Relaxed crystal structures

GdScWO6 (P321), relaxed in r2SCAN+U:
{"group": "P321", "cell": {"a": 8.838, "c": 5.095}, "sites": [["Gd", "3e", 0.6169, 0, 0], ["Sc", "3f", 0.2872, 0, 0.5], ["W", "1a", 0, 0, 0], ["W", "2d", "1/3", "2/3", 0.4877], ["O", "6g", 0.0894, 0.8853, 0.7815], ["O", "6g", 0.466, 0.5984, 0.7004], ["O", "6g", 0.2384, 0.7793, 0.2726]]}

GdGaWO6 (P321), relaxed in r2SCAN+U:
{"group": "P321", "cell": {"a": 8.731, "c": 4.935}, "sites": [["Gd", "3e", 0.6198, 0, 0], ["Ga", "3f", 0.2912, 0, 0.5], ["W", "1a", 0, 0, 0], ["W", "2d", "1/3", "2/3", 0.4899], ["O", "6g", 0.1016, 0.8956, 0.7703], ["O", "6g", 0.4728, 0.6037, 0.7064], ["O", "6g", 0.241, 0.7874, 0.2743]]}

Gd2WO6 (P212121), relaxed in r2SCAN+U:
{"group": "P2_12_12_1", "cell": {"a": 5.346, "b": 9.025, "c": 10.381}, "sites": [["Gd", "4a", 0.0602, 0.3643, 0.0643], ["Gd", "4a", 0.5062, 0.6746, 0.2024], ["W", "4a", 0.0214, -0.0141, 0.1333], ["O", "4a", 0.1413, 0.0261, 0.305], ["O", "4a", 0.2706, 0.1451, 0.0934], ["O", "4a", 0.2421, 0.8414, 0.0965], ["O", "4a", 0.893, -0.0217, 0.9615], ["O", "4a", 0.787, 0.1705, 0.1381], ["O", "4a", 0.7654, 0.8789, 0.214]]}

GdScWO6 (P21), relaxed in r2SCAN+U:
{"group": "P2_1", "cell": {"a": 5.192, "b": 8.768, "c": 10.087, "beta": 91.12}, "sites": [["Gd", "2a", 0.0618, 0.356, 0.8166], ["Gd", "2a", 0.0069, 0.8295, 0.5512], ["Sc", "2a", 0.506, 0.6681, 0.9595], ["Sc", "2a", 0.5514, 0.1379, 0.6848], ["W", "2a", 0.0209, -0.0272, 0.8821], ["W", "2a", 0.5212, 0.5142, 0.622], ["O", "2a", 0.1584, 0.0223, 0.052], ["O", "2a", 0.287, 0.1335, 0.8363], ["O", "2a", 0.2383, 0.8225, 0.8414], ["O", "2a", 0.8685, -0.0094, 0.7102], ["O", "2a", 0.7763, 0.1677, 0.9009], ["O", "2a", 0.7599, 0.8578, 0.9605], ["O", "2a", 0.6375, 0.4852, 0.439], ["O", "2a", 0.7637, 0.3423, 0.6552], ["O", "2a", 0.7597, 0.6549, 0.6622], ["O", "2a", 0.3957, 0.527, 0.7988], ["O", "2a", 0.2916, 0.3212, 0.6159], ["O", "2a", 0.2557, 0.6173, 0.5373]]}

GdScWO6 (P321), relaxed in PBE0:
{"group": "P321", "cell": {"a": 8.841, "c": 5.093}, "sites": [["Gd", "3e", 0.6192, 0, 0], ["Sc", "3f", 0.2888, 0, 0.5], ["W", "1a", 0, 0, 0], ["W", "2d", "1/3", "2/3", 0.491], ["O", "6g", 0.0908, 0.8874, 0.783], ["O", "6g", 0.4657, 0.5985, 0.7022], ["O", "6g", 0.237, 0.7772, 0.2778]]}

GdScWO6 (Pna21), relaxed in PBE0:
{"group": "Pna2_1", "cell": {"a": 11.218, "b": 5.264, "c": 7.513}, "sites": [["Gd", "4a", 0.0425, 0.4563, 0.25], ["Sc", "4a", 0.1414, 0.9633, 0.9918], ["W", "4a", 0.3588, 0.4505, 0.0043], ["O", "4a", 0.9719, 0.7729, 0.0413], ["O", "4a", 0.5206, 0.2535, 0.9603], ["O", "4a", 0.2188, 0.6019, 0.0635], ["O", "4a", 0.299, 0.1371, 0.9295], ["O", "4a", 0.1414, 0.0638, 0.2639], ["O", "4a", 0.1167, 0.8271, 0.738]]}

GdScWO6 (P2/c), relaxed in r2SCAN+U:
{"group": "P2/c", "cell": {"a": 7.49, "b": 5.318, "c": 11.148, "beta": 100.58}, "sites": [["Gd", "2e", 0, 0.776, 0.25], ["Gd", "2f", 0.5, 0.6954, 0.25], ["Sc", "4g", 0.2302, 0.2094, 0.0995], ["W", "4g", 0.2642, 0.2739, 0.3949], ["O", "4g", 0.1696, 0.5765, 0.4408], ["O", "4g", 0.5044, 0.3623, 0.3881], ["O", "4g", 0.289, 0.008, 0.2755], ["O", "4g", 0.3401, 0.1368, 0.5482], ["O", "4g", 0.0343, 0.1066, 0.3886], ["O", "4g", 0.2126, 0.475, 0.2287]]}

GdScWO6 (P321), relaxed in r2SCAN+U:
{"group": "P321", "cell": {"a": 8.959, "c": 4.933}, "sites": [["Sc", "3e", 0.6251, 0, 0], ["Gd", "3f", 0.2818, 0, 0.5], ["W", "1a", 0, 0, 0], ["W", "2d", "1/3", "2/3", 0.5005], ["O", "6g", 0.0593, 0.8624, 0.7779], ["O", "6g", 0.4493, 0.5785, 0.7269], ["O", "6g", 0.2174, 0.7509, 0.2761]]}
